Relaxed point defects in BaSiO3 (R-3m)

Each is one defect in a periodic cell, named by the atoms that it adds and removes. Nearby atoms may have rearranged, and its site needn't be the most stable one. Unless it was free, the lattice is the bulk crystal's, which may come from another functional.

Rh in place of one Si atom (Ba18O54RhSi17, charge +1, atomic moments summing to 1.9 μB), loosely relaxed in HSE06:
90
Lattice="-2.7759 -8.0134 6.6555 -8.3278 1.6027 6.6555 -8.3278 -1.6027 -6.6555" pbc="T T T"
O -9.934 -2.518 -4.492
Ba -8.342 -1.588 -2.436
O -9.951 -3.879 -2.167
O -6.708 -3.882 -2.153
O -11.138 -1.856 -2.186
O -5.535 -1.859 -2.156
Si -5.469 -3.256 -0.964
Si -11.177 -3.239 -0.97
Ba -11.102 -9.613 0.003
O -9.717 -7.214 -0.009
O -11.14 -4.847 -0.033
Ba -8.341 -4.847 -0.033
O -9.855 -2.487 -0.033
O -6.81 -2.471 -0.008
O -15.281 -2.4 0.029
O -12.534 -2.415 -0.016
O -4.124 -2.417 -0.017
O -13.88 -0.002 -0.003
O -2.776 -0.01 -0.016
Si -11.118 -6.413 0.924
Si -13.889 -1.608 0.946
Rh -8.293 -1.624 0.925
Si -2.77 -1.604 0.937
O -12.284 -5.733 2.144
O -9.938 -5.728 2.143
O -6.714 -5.731 2.146
O -3.958 -0.933 2.139
O -11.108 -7.766 2.15
O -15.486 -5.739 2.165
O -13.885 -2.953 2.17
O -2.773 -2.954 2.163
O -15.051 -0.917 2.174
O -12.701 -0.929 2.155
O -9.496 -0.928 2.24
O -8.318 -3.001 2.262
O -7.111 -0.91 2.261
Ba -13.895 -8.013 2.372
Ba -8.321 -8.009 2.371
Ba -16.659 -3.207 2.415
Ba -11.132 -3.226 2.387
Ba -5.511 -3.232 2.415
Si -11.111 -6.409 3.301
Si -5.549 -6.417 3.314
Si -13.878 -1.595 3.321
Si -2.785 -1.593 3.311
Si -8.308 -1.613 3.44
Ba -13.889 -4.815 4.25
Ba -8.321 -4.833 4.291
Ba -2.772 -4.814 4.263
Ba -11.107 0.014 4.281
Ba -5.538 0.018 4.288
O -15.486 -7.092 4.489
O -12.288 -7.062 4.46
O -9.939 -7.072 4.477
O -6.723 -7.094 4.479
O -4.376 -7.094 4.48
O -16.658 -5.059 4.493
O -5.549 -5.064 4.482
O -11.104 -5.033 4.469
O -12.681 -2.291 4.475
O -9.495 -2.283 4.527
O -7.141 -2.283 4.543
O -3.975 -2.292 4.471
O -8.32 -0.246 4.525
Si -16.665 -6.416 5.707
Si -5.536 -6.41 5.7
Si -11.119 -6.339 5.678
Si -8.321 -1.597 5.788
Ba -13.902 -8.003 6.606
Ba -8.299 -7.983 6.623
O -11.095 -7.852 6.616
O -15.27 -5.612 6.644
O -12.495 -5.581 6.632
O -9.695 -5.558 6.631
O -6.942 -5.612 6.646
O -4.174 -5.627 6.647
O -13.853 -3.216 6.644
Ba -11.078 -3.198 6.674
O -8.322 -3.18 6.688
Ba -5.57 -3.22 6.672
O -9.7 -0.8 6.676
Si -13.865 -4.802 7.586
Si -8.335 -4.802 7.602
O -13.866 -6.164 8.798
O -8.339 -6.164 8.809
O -12.696 -4.131 8.814
O -9.505 -4.13 8.825
Ba -11.098 -6.377 9.048
Si -8.33 -4.811 9.981
O -9.503 -5.49 11.142

Rh in place of one Si atom (Ba18O54RhSi17, atomic moments summing to 1 μB), relaxed in HSE06:
90
Lattice="-2.7759 -8.0134 6.6555 -8.3278 1.6027 6.6555 -8.3278 -1.6027 -6.6555" pbc="T T T"
O -9.933 -2.523 -4.5
Ba -8.334 -1.602 -2.396
O -9.95 -3.896 -2.195
O -6.713 -3.894 -2.184
O -11.129 -1.855 -2.199
O -5.538 -1.857 -2.183
Si -11.152 -3.235 -0.973
Si -5.506 -3.24 -0.965
Ba -11.106 -9.613 0.007
O -9.716 -7.218 -0.009
O -11.156 -4.891 -0.045
Ba -8.347 -4.815 -0.029
O -9.947 -2.536 -0.001
O -6.758 -2.486 -0.015
O -15.296 -2.4 0.04
O -12.589 -2.408 -0.036
O -4.097 -2.407 -0.031
Ba -11.119 -0.012 -0.027
O -2.775 -0.004 -0.017
Si -11.12 -6.409 0.918
Si -13.891 -1.62 0.934
Si -2.773 -1.613 0.929
Rh -8.305 -1.588 0.952
O -11.106 -7.766 2.146
O -12.286 -5.738 2.149
O -9.94 -5.725 2.141
O -6.719 -5.728 2.147
O -12.704 -0.934 2.145
O -3.954 -0.933 2.137
O -15.488 -5.739 2.165
O -13.884 -2.961 2.165
O -2.778 -2.96 2.157
O -15.052 -0.92 2.162
O -8.319 -2.983 2.277
O -9.522 -0.904 2.273
O -7.101 -0.892 2.312
Ba -13.888 -8.017 2.369
Ba -8.326 -8.012 2.369
Ba -16.659 -3.205 2.409
Ba -11.129 -3.218 2.378
Ba -5.522 -3.216 2.393
Si -11.108 -6.413 3.302
Si -5.553 -6.411 3.313
Si -13.882 -1.601 3.313
Si -2.779 -1.6 3.306
Si -8.306 -1.589 3.439
Ba -13.887 -4.812 4.254
Ba -8.325 -4.822 4.293
Ba -2.78 -4.814 4.263
Ba -11.116 0.01 4.286
Ba -5.539 0.016 4.294
O -15.486 -7.09 4.489
O -12.286 -7.073 4.459
O -9.933 -7.071 4.466
O -6.727 -7.089 4.478
O -4.382 -7.091 4.478
O -16.658 -5.058 4.492
O -5.553 -5.06 4.483
O -11.109 -5.041 4.475
O -12.694 -2.289 4.48
O -9.498 -2.276 4.536
O -3.969 -2.287 4.475
O -7.146 -2.276 4.561
O -8.326 -0.236 4.554
Si -16.661 -6.41 5.712
Si -11.118 -6.356 5.682
Si -5.543 -6.412 5.703
Si -8.325 -1.593 5.786
Ba -8.306 -7.999 6.633
O -11.085 -7.809 6.637
O -15.277 -5.613 6.648
O -12.506 -5.575 6.631
O -6.938 -5.612 6.648
O -4.183 -5.638 6.65
O -9.68 -5.544 6.631
O -13.858 -3.232 6.636
O -16.663 -8.004 6.652
Ba -11.088 -3.194 6.663
O -8.325 -3.183 6.694
Ba -5.571 -3.219 6.664
O -9.701 -0.801 6.684
Si -13.87 -4.801 7.577
Si -8.34 -4.799 7.598
O -13.873 -6.158 8.799
O -8.337 -6.161 8.81
O -12.702 -4.128 8.815
O -9.506 -4.127 8.829
Ba -11.1 -6.379 9.047
Si -8.331 -4.81 9.982
O -9.503 -5.487 11.142

Rh in place of one Si atom (Ba18O54RhSi17, charge -1), relaxed in HSE06:
90
Lattice="-2.7759 -8.0134 6.6555 -8.3278 1.6027 6.6555 -8.3278 -1.6027 -6.6555" pbc="T T T"
O -9.931 -2.518 -4.496
Ba -8.323 -1.597 -2.351
O -9.949 -3.898 -2.2
O -6.711 -3.896 -2.203
O -11.131 -1.855 -2.205
O -5.523 -1.853 -2.21
Si -11.155 -3.237 -0.976
Si -5.508 -3.237 -0.97
O -11.16 -4.902 -0.058
Ba -11.099 -9.611 0.002
O -9.714 -7.216 -0.016
Ba -8.329 -4.78 -0.003
O -9.968 -2.549 -0.007
O -6.696 -2.53 -0.018
O -15.287 -2.396 0.047
O -12.598 -2.413 -0.046
O -4.059 -2.403 -0.042
Ba -11.083 -0.019 -0.005
Ba -5.574 -0.012 -0.009
Si -11.116 -6.409 0.908
Si -13.886 -1.621 0.927
Si -2.769 -1.615 0.924
Rh -8.329 -1.605 0.961
O -11.102 -7.767 2.135
O -12.282 -5.737 2.138
O -9.939 -5.723 2.126
O -6.712 -5.728 2.139
O -12.699 -0.938 2.133
O -3.952 -0.934 2.133
O -15.481 -5.743 2.167
O -13.878 -2.961 2.161
O -2.775 -2.959 2.159
O -15.048 -0.918 2.157
O -8.329 -3.011 2.33
O -9.548 -0.901 2.327
O -7.109 -0.899 2.325
Ba -13.888 -8.018 2.369
Ba -8.319 -8.009 2.366
Ba -16.654 -3.205 2.412
Ba -11.108 -3.209 2.377
Ba -5.551 -3.208 2.376
Si -11.103 -6.414 3.291
Si -5.548 -6.41 3.307
Si -13.876 -1.598 3.306
Si -2.778 -1.6 3.304
Si -8.328 -1.603 3.427
Ba -13.882 -4.813 4.253
Ba -8.32 -4.819 4.292
Ba -2.778 -4.819 4.254
Ba -11.106 0.011 4.286
Ba -5.549 0.012 4.289
O -12.285 -7.073 4.437
O -9.923 -7.064 4.437
O -15.481 -7.091 4.487
O -6.725 -7.091 4.473
O -4.381 -7.094 4.475
O -16.652 -5.058 4.491
O -5.552 -5.062 4.481
O -11.105 -5.043 4.473
O -12.691 -2.288 4.48
O -3.969 -2.289 4.474
O -9.499 -2.279 4.585
O -7.149 -2.276 4.581
O -8.325 -0.241 4.574
Si -16.65 -6.409 5.713
Si -11.117 -6.362 5.675
Si -5.549 -6.419 5.702
Si -8.32 -1.591 5.784
O -16.659 -8.003 6.65
O -5.549 -8.009 6.64
O -11.094 -7.743 6.629
O -15.284 -5.619 6.646
O -12.519 -5.554 6.616
O -6.929 -5.619 6.65
O -4.18 -5.641 6.644
O -9.657 -5.521 6.622
O -13.841 -3.261 6.62
Ba -11.083 -3.196 6.67
O -8.308 -3.181 6.715
Ba -5.569 -3.223 6.662
O -9.686 -0.792 6.707
Si -13.854 -4.794 7.565
Si -8.337 -4.799 7.596
O -13.869 -6.156 8.791
O -8.334 -6.163 8.809
O -12.693 -4.125 8.819
O -9.501 -4.128 8.834
Ba -11.103 -6.41 9.03
Si -8.328 -4.813 9.983
O -9.499 -5.487 11.142

Rh in place of one Si atom (Ba18O54RhSi17, charge -2, atomic moments summing to 1 μB), relaxed in HSE06:
90
Lattice="-2.7759 -8.0134 6.6555 -8.3278 1.6027 6.6555 -8.3278 -1.6027 -6.6555" pbc="T T T"
O -9.92 -2.519 -4.498
Ba -8.327 -1.6 -2.329
O -9.963 -3.916 -2.216
O -6.707 -3.894 -2.204
O -11.141 -1.867 -2.22
O -5.51 -1.852 -2.221
Si -11.201 -3.28 -1
Si -5.487 -3.242 -0.976
O -11.203 -4.973 -0.094
O -12.669 -2.421 -0.053
O -4.041 -2.408 -0.054
O -9.715 -7.219 -0.018
Ba -8.345 -4.741 0.022
O -10.104 -2.637 0.014
O -6.644 -2.543 -0.024
Ba -11.061 -0.057 0.024
Ba -16.651 -0.002 0.001
Ba -5.589 -0.02 0.033
O -2.773 -0.005 -0.025
O -15.315 -2.392 0.08
Si -11.127 -6.419 0.893
Si -13.905 -1.637 0.93
Rh -8.288 -1.585 0.896
Si -2.763 -1.623 0.911
O -11.104 -7.77 2.129
O -12.289 -5.741 2.135
O -9.947 -5.719 2.114
O -6.711 -5.729 2.139
O -12.7 -0.946 2.128
O -3.938 -0.937 2.118
O -15.478 -5.732 2.172
O -13.884 -2.967 2.176
O -2.775 -2.964 2.156
O -15.05 -0.914 2.165
O -9.522 -0.869 2.336
Ba -13.891 -8.025 2.363
Ba -8.318 -8.009 2.36
Ba -16.656 -3.199 2.407
Ba -11.069 -3.186 2.383
Ba -5.572 -3.177 2.379
O -8.284 -3.013 2.352
O -6.989 -0.834 2.492
Si -16.653 -6.407 3.331
Si -11.105 -6.413 3.276
Si -5.544 -6.411 3.302
Si -13.875 -1.597 3.305
Si -2.773 -1.601 3.287
Si -8.273 -1.575 3.383
Ba -2.782 -4.833 4.243
Ba -13.885 -4.81 4.254
Ba -8.314 -4.799 4.29
Ba -11.086 0.004 4.274
Ba -5.539 0.034 4.331
O -12.289 -7.068 4.423
O -9.924 -7.053 4.418
O -15.475 -7.08 4.486
O -6.724 -7.093 4.466
O -4.379 -7.099 4.466
O -5.548 -5.066 4.478
O -16.651 -5.049 4.492
O -11.109 -5.035 4.464
O -12.685 -2.293 4.476
O -3.987 -2.301 4.456
O -9.495 -2.275 4.579
O -7.148 -2.281 4.626
O -8.335 -0.231 4.608
Si -16.645 -6.4 5.722
Si -5.553 -6.428 5.7
Si -11.125 -6.345 5.658
Si -8.331 -1.589 5.761
O -11.087 -7.69 6.615
O -4.197 -5.67 6.649
O -15.288 -5.614 6.646
O -6.925 -5.627 6.649
O -12.529 -5.544 6.602
O -9.647 -5.501 6.618
O -13.836 -3.271 6.614
O -16.662 -7.979 6.661
Ba -11.079 -3.194 6.67
O -8.321 -3.186 6.73
Ba -5.591 -3.23 6.669
O -9.699 -0.798 6.712
Si -13.854 -4.793 7.56
Si -8.347 -4.785 7.597
O -13.868 -6.157 8.786
O -8.328 -6.145 8.806
O -12.692 -4.128 8.814
O -9.504 -4.12 8.844
Ba -11.084 -6.445 9.029
O -9.494 -5.479 11.142

Rh in place of one Si atom (Ba18O54RhSi17, charge -3, atomic moments summing to 2 μB), loosely relaxed in HSE06:
90
Lattice="-2.7759 -8.0134 6.6555 -8.3278 1.6027 6.6555 -8.3278 -1.6027 -6.6555" pbc="T T T"
O -9.922 -2.512 -4.488
Ba -8.32 -1.596 -2.347
O -9.967 -3.91 -2.209
O -6.7 -3.9 -2.21
O -11.151 -1.869 -2.217
O -5.502 -1.858 -2.232
Si -11.223 -3.278 -1
Si -5.45 -3.276 -0.985
O -11.214 -4.987 -0.104
O -12.685 -2.424 -0.072
O -3.975 -2.41 -0.069
O -9.715 -7.222 -0.018
O -10.151 -2.661 0.039
O -6.523 -2.601 0.018
Ba -5.633 -0.044 0.043
Ba -8.336 -4.707 0.054
O -15.302 -2.376 0.073
Ba -11.03 -0.067 0.057
Rh -8.345 -1.62 0.713
Si -11.131 -6.423 0.885
Si -13.906 -1.636 0.916
Si -2.749 -1.623 0.909
O -11.108 -7.777 2.126
O -12.295 -5.748 2.133
O -9.956 -5.727 2.104
O -6.701 -5.726 2.133
O -12.71 -0.949 2.115
O -3.94 -0.942 2.117
O -15.472 -5.738 2.182
O -13.89 -2.967 2.17
O -2.766 -2.964 2.166
O -15.056 -0.911 2.161
Ba -13.897 -8.029 2.364
Ba -8.31 -8.003 2.356
Ba -16.653 -3.196 2.401
Ba -11.053 -3.178 2.403
Ba -5.611 -3.171 2.39
O -8.333 -3.097 2.446
O -9.622 -0.867 2.432
O -7.04 -0.862 2.426
Si -16.656 -6.41 3.335
Si -11.106 -6.417 3.268
Si -5.538 -6.408 3.303
Si -13.879 -1.595 3.294
Si -8.327 -1.602 3.303
Si -2.776 -1.602 3.289
Ba -2.779 -4.833 4.244
Ba -13.892 -4.812 4.251
Ba -8.306 -4.8 4.319
Ba -11.084 0.014 4.3
Ba -5.572 0.016 4.302
O -12.293 -7.06 4.418
O -9.927 -7.045 4.407
O -15.477 -7.086 4.485
O -6.721 -7.091 4.463
O -4.377 -7.096 4.47
O -16.649 -5.051 4.495
O -5.544 -5.066 4.483
O -11.114 -5.022 4.456
O -12.674 -2.303 4.465
O -3.993 -2.305 4.452
O -9.502 -2.276 4.635
O -7.137 -2.27 4.622
O -8.324 -0.222 4.602
Si -11.143 -6.301 5.648
Si -16.637 -6.402 5.727
Si -5.555 -6.431 5.708
Si -8.314 -1.574 5.725
O -5.542 -8.002 6.642
O -4.188 -5.672 6.649
O -15.296 -5.622 6.648
O -12.542 -5.511 6.586
O -9.614 -5.449 6.61
O -13.81 -3.301 6.597
O -16.663 -7.979 6.657
O -11.078 -7.564 6.653
O -6.902 -5.634 6.662
Ba -11.05 -3.18 6.694
Ba -5.593 -3.229 6.668
O -9.667 -0.774 6.737
O -8.287 -3.175 6.755
Si -13.84 -4.786 7.555
Si -8.341 -4.773 7.599
O -13.862 -6.149 8.78
O -8.332 -6.145 8.807
O -12.684 -4.123 8.822
O -9.499 -4.114 8.856
Ba -11.099 -6.481 9.036
O -9.494 -5.48 11.144
Ba -11.096 -6.411 13.303
